Relaxed structures from a DFT study of Cr on Y's site in YAl3N4 (Cm)

They can include metastable forms and reference structures, such as a clean host or a free molecule. Learned potentials proposed many of the starting structures, and made any amorphous part.

A periodic cell (Al27CrN36Y8, charge +3), relaxed in r2SCAN:
72
Lattice="0 -9.8123 0 9.1326 0 5.0285 -8.6343 -4.9061 5.0669" pbc="T T T"
N 0.101 -8.512 1.106
N 0.1 -1.304 1.113
N 0.145 -4.905 1.287
Al 1.932 -8.233 2.058
Al 1.845 -4.905 2.068
Al 1.931 -1.578 2.058
Al -1.412 -11.393 2.408
Al -1.412 -8.225 2.405
Al -1.354 -4.904 2.383
N -1.191 -6.584 3.333
N -1.189 -3.222 3.333
N -1.197 -9.807 3.381
N 4.715 -4.908 3.42
N 4.781 -8.19 3.481
N 4.78 -1.622 3.479
N 1.287 -8.186 3.851
N 1.279 -4.905 3.922
N 1.286 -1.622 3.852
N -4.63 -9.81 3.97
N -4.663 -6.508 4.009
N -4.66 -3.3 4.01
N 7.527 -9.809 4.157
Al 0.405 -9.811 4.429
Al 0.415 -6.548 4.392
Al 0.416 -3.262 4.391
Al -5.521 -11.442 4.487
Al -5.522 -8.18 4.487
Al 6.344 -8.096 4.535
Al 6.331 -4.905 4.458
Al 6.343 -1.714 4.535
Al -5.515 -4.904 4.605
Y -2.685 -9.815 5.045
Y 3.205 -8.147 5.045
Y -2.669 -6.517 5.043
Y 3.202 -4.904 5.039
Y -2.667 -3.298 5.042
Y 3.204 -1.669 5.044
Y -8.604 -11.486 5.065
Y -8.604 -8.135 5.065
N -2.567 -11.473 6.376
N 3.32 -9.813 6.356
N -2.568 -8.157 6.377
N 3.295 -6.508 6.449
N -5.863 -11.48 6.513
N 0.095 -9.812 6.463
N 5.993 -8.166 6.498
N -5.863 -8.143 6.513
N 0.128 -6.55 6.5
N -2.468 -4.908 6.481
N 5.993 -4.903 6.495
N 0.129 -3.262 6.5
N 3.295 -3.305 6.453
N 5.993 -1.642 6.496
N -5.729 -4.905 6.575
Al -0.861 -11.439 7.129
Al 5.011 -9.811 7.125
Al -0.861 -8.186 7.13
Al -0.737 -4.906 7.096
Al 5.021 -6.505 7.157
Al 5.021 -3.302 7.158
Al 1.813 -13.014 7.516
Al -4.023 -11.459 7.516
Al 1.846 -9.811 7.479
Al -4.025 -8.167 7.518
Al 1.814 -6.607 7.514
Al -3.976 -4.905 7.557
N 1.981 -11.42 8.496
N 1.98 -8.203 8.496
N 1.757 -4.901 8.812
N -1.386 -11.432 9.014
N -1.387 -8.189 9.015
Cr 0.466 -4.911 10.074

A periodic cell (Al27CrN36Y8, charge +1, atomic moments summing to 1.8 μB), relaxed in r2SCAN:
72
Lattice="0 -9.8123 0 9.1326 0 5.0285 -8.6343 -4.9061 5.0669" pbc="T T T"
N 0.121 -8.429 1.191
N 0.121 -1.38 1.19
N 0.149 -4.905 1.291
Al 1.864 -8.233 2.047
Al 1.863 -1.573 2.047
Al 1.847 -4.904 2.067
Al -1.363 -8.232 2.41
Al -1.339 -4.907 2.401
Al -1.361 -1.582 2.41
N -1.215 -9.813 3.438
N -1.187 -6.574 3.361
N 4.713 -4.908 3.416
N -1.186 -3.24 3.361
N 4.774 -8.197 3.465
N 4.773 -1.621 3.466
N 1.292 -8.183 3.892
N 1.287 -4.903 3.931
N 1.289 -1.625 3.891
N -4.645 -9.809 3.963
N -4.652 -6.515 3.993
N -4.653 -3.291 3.991
Al 0.413 -6.545 4.427
Al 0.412 -3.262 4.428
Al -5.526 -11.448 4.484
Al 0.401 -9.809 4.452
Al -5.526 -8.171 4.484
Al 6.379 -8.169 4.498
Al 6.333 -4.903 4.45
Al 6.378 -1.638 4.499
Al -5.557 -4.903 4.555
Cr 9.126 -9.81 5.03
Y 3.219 -8.156 5.037
Y -2.671 -6.521 5.034
Y 3.212 -4.906 5.042
Y -2.674 -3.294 5.033
Y 3.216 -1.656 5.036
Y -8.615 -11.504 5.064
Y -2.712 -9.813 5.051
Y -8.615 -8.118 5.064
N -2.571 -11.471 6.382
N 3.332 -9.814 6.363
N -2.571 -8.157 6.383
N 3.311 -6.518 6.434
N -2.501 -4.907 6.444
N 3.312 -3.294 6.434
N -5.85 -11.473 6.521
N 0.097 -9.811 6.486
N 6.006 -8.173 6.5
N -5.852 -8.146 6.52
N 0.114 -6.547 6.495
N 6.007 -4.904 6.491
N 0.116 -3.262 6.496
N 6.007 -1.635 6.499
N -5.751 -4.903 6.558
Al -0.861 -11.445 7.13
Al 5.034 -9.811 7.121
Al -0.861 -8.177 7.129
Al 5.039 -6.524 7.143
Al 5.04 -3.284 7.142
Al -0.784 -4.904 7.158
Al -4.034 -11.47 7.517
Al 1.857 -9.815 7.489
Al -4.035 -8.159 7.517
Al 1.824 -6.553 7.532
Al -4.005 -4.909 7.529
Al 1.825 -3.263 7.533
N 1.987 -11.438 8.486
N 1.987 -8.192 8.485
N 1.804 -4.909 8.685
N -1.403 -11.438 9.008
N -1.403 -8.18 9.008
N -1.187 -4.902 9.126

A periodic cell (Al27CrN36Y8, charge -1, atomic moments summing to 3.2 μB), relaxed in r2SCAN:
72
Lattice="0 -9.8123 0 9.1326 0 5.0285 -8.6343 -4.9061 5.0669" pbc="T T T"
N 0.14 -8.336 1.294
N 0.143 -4.908 1.275
N 0.136 -1.477 1.297
Al 1.82 -8.237 2.058
Al 1.828 -4.906 2.057
Al 1.82 -1.576 2.058
Al -1.312 -8.226 2.419
Al -1.315 -4.906 2.409
Al -1.315 -1.585 2.421
N 4.748 -8.189 3.447
N -1.197 -6.554 3.4
N 4.711 -4.908 3.426
N -1.197 -3.257 3.4
N 4.75 -1.625 3.446
N -1.226 -9.812 3.48
N 1.297 -8.185 3.949
N 1.284 -4.905 3.937
N 1.297 -1.626 3.949
N -4.643 -9.809 3.966
N -4.64 -6.526 3.981
N -4.639 -3.28 3.981
Al 0.406 -6.549 4.45
Al 0.406 -3.261 4.449
Al -5.529 -11.452 4.48
Al 0.398 -9.812 4.476
Al -5.53 -8.168 4.48
Al 6.378 -8.194 4.467
Al -5.573 -4.903 4.517
Al 6.342 -4.905 4.452
Al 6.38 -1.617 4.467
Y 3.229 -8.161 5.042
Y -2.686 -6.535 5.038
Y 3.208 -4.904 5.042
Y -2.685 -3.28 5.039
Y 3.23 -1.645 5.04
Y -8.617 -11.558 5.063
Y -2.725 -9.814 5.065
Y -8.617 -8.069 5.064
N -2.571 -11.463 6.394
N 3.35 -9.809 6.374
N -2.571 -8.164 6.394
N 3.34 -6.526 6.404
N -2.533 -4.908 6.405
N 3.339 -3.28 6.404
N -5.834 -11.464 6.522
N 0.098 -9.811 6.51
N -5.833 -8.16 6.523
N 6.018 -8.178 6.505
N 0.103 -6.546 6.493
N -5.761 -4.906 6.55
N 6.017 -4.903 6.495
N 0.103 -3.264 6.492
N 6.019 -1.63 6.505
Al -0.863 -11.451 7.141
Al 5.055 -9.809 7.123
Al -0.862 -8.173 7.141
Al 5.055 -6.534 7.133
Al 5.054 -3.272 7.133
Al -0.822 -4.905 7.172
Al -4.046 -11.464 7.514
Al 1.871 -9.81 7.501
Al -4.045 -8.162 7.516
Al 1.844 -6.526 7.529
Al -4.022 -4.907 7.512
Al 1.843 -3.281 7.529
N 2.006 -11.439 8.47
N 2.006 -8.182 8.47
N 1.914 -4.901 8.53
N -1.422 -11.442 9.006
N -1.421 -8.181 9.006
N -1.329 -4.906 9.032
Cr 0.476 -4.914 9.993

A periodic cell (Al27CrN36Y8, charge -3, atomic moments summing to 3.2 μB), relaxed in r2SCAN:
72
Lattice="0 -9.8123 0 9.1326 0 5.0285 -8.6343 -4.9061 5.0669" pbc="T T T"
N 0.139 -8.355 1.301
N 0.145 -4.906 1.254
N 0.148 -1.449 1.296
N 3.015 -9.816 1.765
Al 1.832 -8.276 2.048
Al 1.819 -4.906 2.061
Al 1.835 -1.538 2.056
Al -1.316 -8.238 2.402
Al -1.326 -4.905 2.381
Al -1.31 -1.568 2.399
N -1.218 -6.55 3.358
N -1.212 -3.256 3.354
N -1.232 -9.811 3.491
N 4.814 -8.137 3.503
N 4.681 -4.907 3.485
N 4.81 -1.679 3.504
N -4.691 -9.806 3.942
N 1.295 -8.192 3.93
N 1.276 -4.907 3.939
N 1.296 -1.621 3.936
N -4.59 -6.51 4.041
N -4.569 -3.28 4.042
N 7.292 -9.811 4.066
Al 0.378 -6.583 4.407
Al 0.381 -3.231 4.408
Al -5.535 -11.49 4.466
Al 0.395 -9.812 4.474
Al 6.426 -8.205 4.519
Al -5.537 -8.129 4.466
Al 6.345 -4.905 4.477
Al 6.425 -1.605 4.517
Al -5.576 -4.889 4.794
Cr -8.25 -4.893 4.858
Y -2.782 -9.816 5.023
Y 3.232 -8.161 5.003
Y 3.233 -1.654 5.012
Y -8.572 -11.594 5.055
Y -8.576 -8.03 5.058
Y -2.6 -6.515 5.116
Y 3.174 -4.905 5.12
Y -2.585 -3.3 5.12
N 0.001 -12.91 6.329
N 3.347 -9.81 6.33
N -0.002 -6.722 6.324
N -2.621 -11.411 6.409
N -2.625 -8.217 6.405
N 3.344 -6.567 6.428
N 3.345 -3.25 6.438
N -5.841 -11.461 6.532
N 0.092 -9.813 6.505
N -5.843 -8.162 6.53
N 6.012 -8.175 6.543
N -2.423 -4.912 6.501
N 6.001 -4.904 6.499
N 6.014 -1.631 6.541
Al -0.896 -11.401 7.12
Al 5.039 -9.809 7.11
Al -0.899 -8.226 7.117
Al 5.051 -6.534 7.188
Al 5.057 -3.271 7.19
Al -0.618 -4.909 7.282
Al 1.729 -6.595 7.395
Al 1.732 -3.227 7.412
Al -4.064 -11.449 7.544
Al 1.871 -9.81 7.474
Al -4.065 -8.177 7.544
Al -3.88 -4.908 7.646
N 1.226 -4.915 7.878
N 2.007 -11.434 8.422
N 2.002 -8.187 8.424
N -1.391 -11.427 9.017
N -1.392 -8.194 9.015

A periodic cell (Al27CrN36Y8, charge -2, atomic moments summing to 3.8 μB), relaxed in r2SCAN:
72
Lattice="0 -9.8123 0 9.1326 0 5.0285 -8.6343 -4.9061 5.0669" pbc="T T T"
N 0.14 -8.312 1.315
N 0.136 -4.907 1.266
N 0.14 -1.501 1.316
Al 1.819 -4.906 2.049
Al 1.816 -8.247 2.053
Al 1.817 -1.564 2.053
Al -1.313 -8.229 2.409
Al -1.316 -4.905 2.407
Al -1.314 -1.582 2.41
N 4.742 -8.17 3.45
N -1.206 -6.55 3.403
N 4.702 -4.906 3.432
N -1.205 -3.26 3.404
N 4.743 -1.643 3.448
N -1.233 -9.812 3.484
N 1.281 -4.907 3.934
N -4.636 -9.81 3.962
N 1.286 -8.185 3.958
N -4.633 -6.536 3.988
N -4.633 -3.271 3.987
N 1.286 -1.627 3.959
Al -5.526 -11.45 4.478
Al 0.391 -9.812 4.478
Al -5.525 -8.172 4.478
Al 6.374 -8.202 4.476
Al 0.396 -6.549 4.45
Al -5.595 -4.905 4.52
Al 6.337 -4.904 4.458
Al 0.397 -3.262 4.451
Al 6.376 -1.608 4.476
Y 3.22 -8.171 5.031
Y -2.686 -6.533 5.046
Y -2.685 -3.283 5.046
Y 3.222 -1.642 5.03
Y -2.727 -9.812 5.066
Y 3.199 -4.902 5.055
N -2.574 -11.458 6.401
N 3.356 -9.811 6.368
N -2.573 -8.169 6.401
N 3.348 -6.546 6.388
N -2.526 -4.908 6.404
N 3.346 -3.263 6.39
N -5.831 -11.459 6.518
N 0.095 -9.812 6.517
N -5.83 -8.165 6.518
N 6.015 -8.175 6.516
N 0.096 -6.551 6.489
N 6.011 -4.903 6.5
N 0.094 -3.26 6.49
N 6.014 -1.632 6.515
N -5.733 -4.906 6.589
Al 5.058 -9.809 7.119
Al -0.864 -8.17 7.15
Al 5.049 -6.539 7.137
Al 5.048 -3.267 7.137
Al -0.865 -11.453 7.15
Al -0.826 -4.906 7.213
Al -4.052 -11.46 7.519
Al 1.878 -9.81 7.496
Al -4.052 -8.165 7.518
Al 1.846 -6.53 7.525
Al -3.997 -4.906 7.535
Al 1.844 -3.279 7.525
N 2.018 -4.905 8.428
N 2.019 -11.431 8.459
N 2.019 -8.19 8.46
N -1.429 -11.438 9.013
N -1.428 -8.183 9.013
N -1.426 -4.904 9.031
Cr 0.574 -4.909 9.945
Y 0.522 -11.582 10.079
Y 0.522 -8.043 10.079

A periodic cell (Al27CrN36Y8, atomic moments summing to 2.6 μB), relaxed in r2SCAN:
72
Lattice="0 -9.8123 0 9.1326 0 5.0285 -8.6343 -4.9061 5.0669" pbc="T T T"
Y 0.02 -6.624 0.01
Y 0.021 -3.186 0.011
N 0.123 -8.396 1.262
N 0.148 -4.905 1.282
N 0.123 -1.414 1.262
Al 1.831 -8.247 2.058
Al 1.839 -4.905 2.066
Al 1.831 -1.563 2.058
Al -1.337 -11.383 2.42
Al -1.337 -8.238 2.42
Al -1.327 -4.905 2.406
N -1.19 -6.564 3.375
N 4.72 -4.907 3.418
N -1.189 -3.245 3.375
N -1.234 -9.811 3.478
N 4.766 -8.198 3.455
N 4.767 -1.616 3.452
N 1.295 -8.187 3.929
N 1.284 -4.905 3.935
N 1.296 -1.623 3.929
N -4.653 -9.809 3.968
N -4.648 -6.523 3.982
N -4.648 -3.284 3.982
Al 0.409 -6.551 4.439
Al 0.409 -3.259 4.439
Al -5.534 -11.453 4.48
Al 0.394 -9.812 4.473
Al -5.534 -8.168 4.48
Al 6.382 -8.187 4.479
Al -5.566 -4.904 4.528
Al 6.346 -4.905 4.452
Al 6.383 -1.623 4.479
Y 3.227 -8.167 5.039
Y -2.678 -6.533 5.033
Y 3.211 -4.907 5.034
Y -2.679 -3.282 5.032
Y 3.228 -1.644 5.038
Y -2.731 -9.813 5.072
N -2.569 -11.473 6.392
N 3.336 -9.812 6.374
N -2.568 -8.156 6.392
N 3.329 -6.524 6.408
N -2.515 -4.907 6.417
N 3.328 -3.288 6.408
N -5.85 -11.474 6.525
N 0.094 -9.812 6.503
N 6.013 -8.181 6.501
N -5.85 -8.149 6.525
N 0.109 -6.546 6.486
N -5.757 -4.905 6.549
N 6.014 -4.903 6.493
N 0.109 -3.265 6.486
N 6.013 -1.627 6.499
Al -0.858 -11.451 7.137
Al 5.04 -9.81 7.125
Al -0.857 -8.174 7.137
Al 5.047 -6.53 7.132
Al 5.046 -3.278 7.132
Al -0.8 -4.905 7.161
Al -4.038 -11.471 7.516
Al 1.857 -9.812 7.5
Al -4.038 -8.155 7.516
Al 1.835 -6.538 7.511
Al -4.014 -4.906 7.511
Al 1.834 -3.272 7.512
N 1.987 -11.444 8.48
N 1.987 -8.18 8.479
N 1.848 -4.906 8.577
N -1.404 -11.445 9.011
N -1.403 -8.177 9.011
N -1.231 -4.904 9.068
Cr 0.506 -4.906 10.058

A periodic cell (Al27CrN36Y8, charge +2, atomic moments summing to 0.9 μB), relaxed in r2SCAN:
72
Lattice="0 -9.8123 0 9.1326 0 5.0285 -8.6343 -4.9061 5.0669" pbc="T T T"
N 0.117 -8.478 1.152
N 0.115 -1.33 1.154
N 0.146 -4.904 1.284
Al 1.898 -8.238 2.049
Al 1.898 -1.573 2.05
Al 1.845 -4.905 2.066
Al -1.389 -11.392 2.402
Al -1.388 -8.227 2.4
Al -1.347 -4.904 2.387
N -1.19 -6.578 3.344
N -1.189 -3.229 3.344
N -1.202 -9.809 3.401
N 4.714 -4.907 3.42
N 4.778 -8.191 3.475
N 4.778 -1.623 3.473
N 1.29 -8.184 3.87
N 1.283 -4.904 3.925
N 1.29 -1.626 3.87
N -4.636 -9.81 3.968
N -4.66 -6.513 4.001
N -4.66 -3.296 4.001
Al 0.407 -9.811 4.435
Al 0.413 -6.547 4.406
Al 0.413 -3.262 4.407
Al -5.525 -11.444 4.486
Al -5.525 -8.178 4.487
Al 6.366 -8.135 4.515
Al 6.335 -4.905 4.452
Al 6.366 -1.676 4.514
Al -5.536 -4.905 4.582
Y -2.694 -9.814 5.045
Y 3.21 -8.152 5.046
Y -2.671 -6.517 5.04
Y 3.203 -4.907 5.045
Y -2.673 -3.298 5.04
Y 3.21 -1.66 5.045
Cr 9.109 0 5.016
Y -8.609 -11.5 5.065
Y -8.607 -8.121 5.066
N -2.568 -11.472 6.378
N 3.324 -9.813 6.362
N -2.568 -8.158 6.378
N 3.301 -6.511 6.444
N 3.301 -3.302 6.444
N -5.859 -11.478 6.516
N 0.094 -9.812 6.47
N 5.998 -8.168 6.498
N -5.859 -8.145 6.516
N 0.123 -6.548 6.502
N -2.482 -4.907 6.468
N 5.999 -4.904 6.492
N 0.123 -3.264 6.502
N 5.997 -1.641 6.496
N -5.737 -4.905 6.565
Al -0.86 -11.443 7.13
Al 5.021 -9.811 7.123
Al -0.86 -8.182 7.131
Al 5.028 -6.515 7.149
Al -0.758 -4.905 7.13
Al 5.028 -3.294 7.15
Al 1.82 -13.045 7.531
Al -4.027 -11.463 7.516
Al 1.849 -9.812 7.484
Al -4.028 -8.163 7.516
Al 1.82 -6.578 7.53
Al -3.99 -4.906 7.547
N 1.981 -11.425 8.493
N 1.981 -8.198 8.493
N 1.774 -4.905 8.743
N -1.393 -11.436 9.012
N -1.391 -8.186 9.012
N -1.15 -4.904 9.185

A periodic cell (Al54CrN72Y17, charge +3), relaxed in r2SCAN:
144
Lattice="-6.4205 -3.2708 -10.0826 -5.9223 -11.4476 0.0128 -11.8446 6.5415 0.0256" pbc="T T T"
Y -12.317 -11.512 -10.049
Y -18.227 0.062 -10.042
N -12.226 -13.422 -8.944
N -18.152 1.974 -8.938
N -12.186 -9.855 -8.746
N -18.106 -8.162 -8.712
N -12.195 -6.555 -8.729
N -18.133 -4.893 -8.705
N -12.21 -3.281 -8.737
N -18.112 -1.593 -8.733
N -12.207 -0.005 -8.736
N -15.449 -9.81 -8.608
N -9.529 -8.189 -8.622
N -15.446 -6.535 -8.61
N -21.414 -4.938 -8.599
N -9.524 -4.907 -8.63
N -15.456 -3.265 -8.616
N -9.528 -1.638 -8.634
N -15.495 0.031 -8.625
N -21.295 -8.174 -8.543
Al -10.489 -9.815 -7.982
Al -16.399 -8.164 -7.976
Al -22.231 -6.595 -7.967
Al -10.504 -6.569 -7.98
Al -16.412 -4.903 -7.979
Al -10.527 -3.277 -7.985
Al -16.408 -1.638 -7.978
Al -10.509 0.023 -7.987
Al -16.313 1.692 -7.993
Al -13.682 -9.813 -7.651
Al -7.813 -4.851 -7.672
Al -7.819 -1.695 -7.674
Al -19.535 -8.17 -7.552
Al -13.684 -6.545 -7.622
Al -19.594 -4.898 -7.581
Al -13.693 -3.28 -7.622
Al -19.607 -1.629 -7.639
Al -13.671 -0.003 -7.606
N -7.583 -6.477 -6.757
N -13.504 -11.514 -6.745
N -7.611 -3.271 -6.69
N -13.554 -8.199 -6.629
N -19.49 -6.527 -6.568
N -13.559 -4.915 -6.62
N -19.491 -3.241 -6.602
N -13.568 -1.64 -6.634
N -13.55 1.627 -6.617
N -5.123 -1.646 -6.22
N -16.979 1.655 -6.209
N -11.036 -9.824 -6.116
N -16.975 -8.172 -6.097
N -11.031 -6.551 -6.109
N -16.975 -4.896 -6.099
N -11.05 -3.278 -6.124
N -16.959 -1.625 -6.11
N -11.04 -0.006 -6.118
Al -11.924 -11.456 -5.658
Al -11.932 -8.184 -5.599
Al -17.85 -6.534 -5.587
Al -11.94 -4.919 -5.597
Al -17.851 -3.256 -5.612
Al -6.006 -3.265 -5.65
Al -11.943 -1.641 -5.606
Al -17.842 0.013 -5.643
Al -11.932 1.627 -5.587
Y -9.07 -6.542 -5.074
Y -9.083 0.006 -5.089
Y -9.12 -9.842 -4.985
Y -15.042 -8.141 -5
Y -15.054 -4.91 -4.999
Y -9.121 -3.27 -5.046
Y -15.036 -1.671 -4.989
Y -3.223 -1.603 -5.001
Y -15.061 1.637 -5.027
N -8.967 -8.167 -3.694
N -8.987 -4.914 -3.712
N -8.984 -1.618 -3.723
N -14.912 -0.004 -3.684
N -8.981 1.631 -3.716
N -14.881 3.279 -3.681
N -8.881 -11.452 -3.563
N -14.954 -6.508 -3.589
N -6.309 -6.523 -3.615
N -12.26 -4.913 -3.551
N -14.965 -3.314 -3.583
N -6.287 -3.258 -3.611
N -12.267 -1.657 -3.567
N -6.272 -0.005 -3.595
N -12.233 1.625 -3.561
N -12.239 -8.175 -3.542
N -18.118 -6.542 -3.502
N -18.131 -3.261 -3.513
Al -7.279 -4.895 -2.963
Al -7.28 -1.631 -2.971
Al -7.278 1.638 -2.962
Al -7.268 -8.144 -2.945
Al -13.213 -6.528 -2.905
Al -18.998 -4.906 -2.931
Al -13.218 -3.294 -2.906
Al -13.202 -0.011 -2.937
Al -13.184 3.245 -2.927
Al -10.451 -8.162 -2.576
Al -10.468 -4.912 -2.588
Al -4.516 -3.262 -2.589
Al -10.47 -1.643 -2.599
Al -16.394 0.033 -2.578
Al -4.516 0.004 -2.564
Al -10.463 1.595 -2.596
Al -16.43 -6.624 -2.524
Al -16.443 -3.189 -2.526
N -10.258 -9.822 -1.566
N -10.341 -6.542 -1.583
N -4.406 -4.885 -1.609
N -10.348 -3.274 -1.606
N -16.293 -1.584 -1.551
N -4.336 -1.615 -1.571
N -10.336 -0.02 -1.607
N -10.359 3.217 -1.571
N -16.503 -4.904 -1.24
N -7.798 -8.147 -1.064
N -7.833 -4.896 -1.096
N -7.826 -1.636 -1.104
N -13.757 -0.013 -1.062
N -7.832 1.635 -1.09
N -13.824 -6.515 -1.032
N -13.823 -3.296 -1.029
N -13.719 3.248 -1.045
N -1.594 0.004 -0.87
Al -8.726 -6.514 -0.562
Al -8.729 -3.265 -0.581
Al -8.723 -0.009 -0.581
Al -8.728 3.251 -0.563
Al -8.703 -9.727 -0.5
Al -2.778 -1.715 -0.504
Al -14.654 -1.621 -0.542
Al -14.642 1.617 -0.544
Al -14.648 -4.904 -0.421
Cr -5.943 -11.445 -0.002
Y -11.851 -6.532 0.024
Y -5.912 -4.924 0
Y -11.841 -3.256 0.018
Y -5.912 -1.651 -0.002
Y -11.817 0.015 0.016
Y -5.904 1.629 -0.005

A periodic cell (Al54CrN72Y17, charge +1, atomic moments summing to 1.8 μB), relaxed in r2SCAN:
144
Lattice="-6.4205 -3.2708 -10.0826 -5.9223 -11.4476 0.0128 -11.8446 6.5415 0.0256" pbc="T T T"
Y -12.321 -11.522 -10.06
Y -18.265 -6.534 -10.055
Cr -6.423 -3.269 -10.067
Y -18.237 0.073 -10.055
Y -18.27 -9.804 -10.046
N -12.202 -13.34 -8.867
N -18.129 1.891 -8.861
N -12.181 -9.863 -8.736
N -18.095 -8.165 -8.701
N -12.189 -6.56 -8.722
N -18.123 -4.892 -8.708
N -12.203 -3.279 -8.728
N -18.109 -1.585 -8.729
N -12.199 -0.006 -8.722
N -15.44 -9.816 -8.597
N -9.523 -8.187 -8.617
N -15.439 -6.538 -8.597
N -21.395 -4.935 -8.589
N -9.521 -4.904 -8.62
N -15.451 -3.264 -8.603
N -9.522 -1.643 -8.622
N -15.476 0.03 -8.607
N -21.301 -8.175 -8.549
Al -10.481 -9.825 -7.981
Al -16.393 -8.173 -7.962
Al -22.303 -6.602 -7.985
Al -10.486 -6.554 -7.982
Al -16.41 -4.903 -7.969
Al -10.504 -3.276 -7.983
Al -16.407 -1.623 -7.974
Al -10.491 0.002 -7.984
Al -16.387 1.7 -8.008
Al -7.768 -4.845 -7.672
Al -7.769 -1.7 -7.672
Al -13.67 -9.827 -7.632
Al -19.554 -8.171 -7.567
Al -13.674 -6.55 -7.613
Al -19.597 -4.904 -7.591
Al -13.683 -3.276 -7.614
Al -19.597 -1.621 -7.626
Al -13.68 0.002 -7.606
N -13.512 -11.504 -6.705
N -7.595 -6.489 -6.722
N -13.547 -8.199 -6.619
N -19.467 -6.531 -6.581
N -13.554 -4.916 -6.617
N -7.636 -3.271 -6.636
N -19.479 -3.249 -6.613
N -13.568 -1.637 -6.62
N -13.534 1.631 -6.613
N -5.123 -1.647 -6.184
N -16.983 1.654 -6.172
N -11.031 -9.823 -6.109
N -16.96 -8.175 -6.086
N -11.034 -6.548 -6.106
N -16.971 -4.897 -6.096
N -11.059 -3.275 -6.117
N -16.964 -1.626 -6.106
N -11.036 -0.011 -6.11
Al -11.922 -11.461 -5.639
Al -11.925 -8.186 -5.593
Al -17.848 -6.536 -5.569
Al -11.938 -4.916 -5.594
Al -17.855 -3.26 -5.591
Al -6.018 -3.266 -5.627
Al -11.945 -1.638 -5.598
Al -17.847 0.015 -5.628
Al -11.923 1.628 -5.585
Y -9.08 -6.537 -5.061
Y -9.084 0.002 -5.067
Y -9.129 -13.065 -5.006
Y -9.106 -9.828 -4.993
Y -15.037 -8.149 -4.985
Y -15.052 -4.909 -4.996
Y -9.137 -3.268 -5.025
Y -15.05 -1.668 -4.982
Y -15.06 1.632 -5.034
N -8.969 -8.162 -3.689
N -8.982 -4.914 -3.688
N -8.979 -1.619 -3.693
N -14.907 0 -3.677
N -8.974 1.628 -3.695
N -14.886 3.268 -3.681
N -8.91 -11.454 -3.606
N -14.941 -6.51 -3.599
N -6.308 -6.526 -3.599
N -14.951 -3.309 -3.598
N -6.291 -3.26 -3.579
N -12.255 -1.652 -3.553
N -6.285 -0.004 -3.584
N -12.226 1.625 -3.554
N -12.236 -8.174 -3.539
N -18.132 -6.544 -3.518
N -12.247 -4.911 -3.546
N -18.143 -3.263 -3.529
Al -7.272 -1.632 -2.951
Al -7.264 -8.159 -2.942
Al -13.212 -6.529 -2.898
Al -19.038 -4.908 -2.876
Al -7.273 -4.898 -2.947
Al -13.219 -3.29 -2.902
Al -13.201 -0.005 -2.93
Al -7.27 1.635 -2.947
Al -13.184 3.258 -2.929
Al -10.443 -8.174 -2.564
Al -10.464 -4.914 -2.571
Al -4.512 -3.261 -2.578
Al -10.466 -1.638 -2.578
Al -16.389 0.018 -2.567
Al -4.518 0 -2.576
Al -10.459 1.616 -2.579
Al -16.425 -6.557 -2.503
Al -16.435 -3.256 -2.506
N -10.268 -9.827 -1.573
N -10.341 -6.546 -1.572
N -4.407 -4.893 -1.6
N -10.341 -3.273 -1.588
N -16.281 -1.606 -1.563
N -4.346 -1.616 -1.579
N -10.33 -0.01 -1.589
N -10.345 3.241 -1.577
N -16.456 -4.905 -1.349
N -7.813 -8.162 -1.067
N -7.832 -4.903 -1.077
N -7.82 -1.636 -1.08
N -13.757 -0.008 -1.058
N -7.823 1.637 -1.075
N -13.734 3.259 -1.054
N -13.802 -6.52 -1.032
N -13.804 -3.291 -1.033
N -1.677 0.002 -0.956
Al -8.721 -6.535 -0.554
Al -8.722 -3.269 -0.561
Al -8.715 -0.004 -0.562
Al -8.727 3.262 -0.555
Al -8.669 -9.803 -0.524
Al -14.689 -4.904 -0.459
Al -14.656 -1.629 -0.541
Al -2.746 -1.644 -0.533
Al -14.639 1.631 -0.544
Y -5.904 -4.934 0.013
Y -5.888 -1.65 0.007
Y -11.821 0.026 0.026
Y -5.885 1.63 0.003
